Relaxed crystal structures

Ca3N2 (R-3c), relaxed in r2SCANh:
{"group": "R-3c", "cell": {"a": 6.158, "c": 16.488}, "sites": [["Ca", "18e", 0.2989, 0, 0.25], ["N", "12c", 0, 0, 0.146]]}

Mg3N2 (P-3m1), relaxed in r2SCANh:
{"group": "P-3m1", "cell": {"a": 3.408, "c": 5.638}, "sites": [["Mg", "1a", 0, 0, 0], ["Mg", "2d", "1/3", "2/3", 0.6574], ["N", "2d", "1/3", "2/3", 0.2448]]}

NaMgAlN2 (P2/m), relaxed in r2SCANh:
{"group": "P2/m", "cell": {"a": 5.904, "b": 3.291, "c": 6.21, "beta": 88.31}, "sites": [["Na", "1a", 0, 0, 0], ["Na", "1e", 0.5, 0.5, 0], ["Al", "2m", 0.3344, 0, 0.6373], ["Mg", "2n", 0.8346, 0.5, 0.6535], ["N", "2m", 0.3558, 0, 0.3137], ["N", "2n", 0.8206, 0.5, 0.2903]]}

NaZnAlN2 (P2/m), relaxed in r2SCANh:
{"group": "P2/m", "cell": {"a": 5.725, "b": 3.236, "c": 6.347, "beta": 88.31}, "sites": [["Na", "1a", 0, 0, 0], ["Na", "1e", 0.5, 0.5, 0], ["Al", "2m", 0.3278, 0, 0.6348], ["Zn", "2n", 0.8473, 0.5, 0.668], ["N", "2m", 0.3479, 0, 0.3235], ["N", "2n", 0.8153, 0.5, 0.2708]]}

CaCuAlN2 (P2/m), relaxed in r2SCANh:
{"group": "P2/m", "cell": {"a": 5.97, "b": 3.264, "c": 5.985, "beta": 88.25}, "sites": [["Ca", "1a", 0, 0, 0], ["Ca", "1e", 0.5, 0.5, 0], ["Al", "2m", 0.3226, 0, 0.6163], ["Cu", "2n", 0.8602, 0.5, 0.6587], ["N", "2m", 0.3675, 0, 0.2963], ["N", "2n", 0.8103, 0.5, 0.2574]]}

CaCuN (P4/nmm), no spin, relaxed in r2SCANh:
{"group": "P4/nmm", "origin": 2, "cell": {"a": 3.486, "c": 6.317}, "sites": [["Cu", "2a", 0.75, 0.25, 0], ["N", "2c", 0.25, 0.25, 0.2531], ["Ca", "2c", 0.25, 0.25, 0.6634]]}

Mg2ZnN2 (P3m1), relaxed in r2SCANh:
{"group": "P3m1", "cell": {"a": 3.34, "c": 5.791}, "sites": [["Mg", "1a", 0, 0, 0], ["Zn", "1b", "1/3", "2/3", 0.661], ["Mg", "1c", "2/3", "1/3", 0.3417], ["N", "1b", "1/3", "2/3", 0.2085], ["N", "1c", "2/3", "1/3", 0.7298]]}

Mg2ZnN2 (P21/m), relaxed in r2SCANh:
{"group": "P2_1/m", "cell": {"a": 6.023, "b": 3.265, "c": 5.712, "beta": 86.5}, "sites": [["Mg", "2e", 0.7735, 0.25, 0.0288], ["Zn", "2e", 0.0717, 0.25, 0.6487], ["Mg", "2e", 0.4139, 0.25, 0.3427], ["N", "2e", 0.0962, 0.25, 0.2281], ["N", "2e", 0.3901, 0.25, 0.7415]]}

Mg2ZnN2 (P63/mmc), relaxed in r2SCANh:
{"group": "P6_3/mmc", "cell": {"a": 3.368, "c": 12.293}, "sites": [["Zn", "2b", 0, 0, 0.25], ["Mg", "4f", "1/3", "2/3", 0.0799], ["N", "2a", 0, 0, 0], ["N", "2c", "1/3", "2/3", 0.25]]}

NaZnAlN2 (P21/m), relaxed in r2SCANh:
{"group": "P2_1/m", "cell": {"a": 5.671, "b": 3.29, "c": 6.354, "beta": 90.27}, "sites": [["Na", "2e", 0.7616, 0.25, 0.0063], ["Zn", "2e", 0.0679, 0.25, 0.6594], ["Al", "2e", 0.4059, 0.25, 0.364], ["N", "2e", 0.1019, 0.25, 0.2664], ["N", "2e", 0.4308, 0.25, 0.6779]]}

NaZnAlN2 (P3m1), relaxed in r2SCANh:
{"group": "P3m1", "cell": {"a": 3.301, "c": 6.27}, "sites": [["Na", "1a", 0, 0, 0], ["Zn", "1b", "1/3", "2/3", 0.6744], ["Al", "1c", "2/3", "1/3", 0.3706], ["N", "1b", "1/3", "2/3", 0.2847], ["N", "1c", "2/3", "1/3", 0.6812]]}

NaZnAlN2 (P42/m), relaxed in r2SCANh:
{"group": "P4_2/m", "cell": {"a": 5.173, "c": 5.241}, "sites": [["Al", "2e", 0, 0, 0.25], ["Na", "2f", 0.5, 0.5, 0.25], ["Zn", "2c", 0, 0.5, 0], ["N", "4j", 0.1804, 0.2013, 0]]}
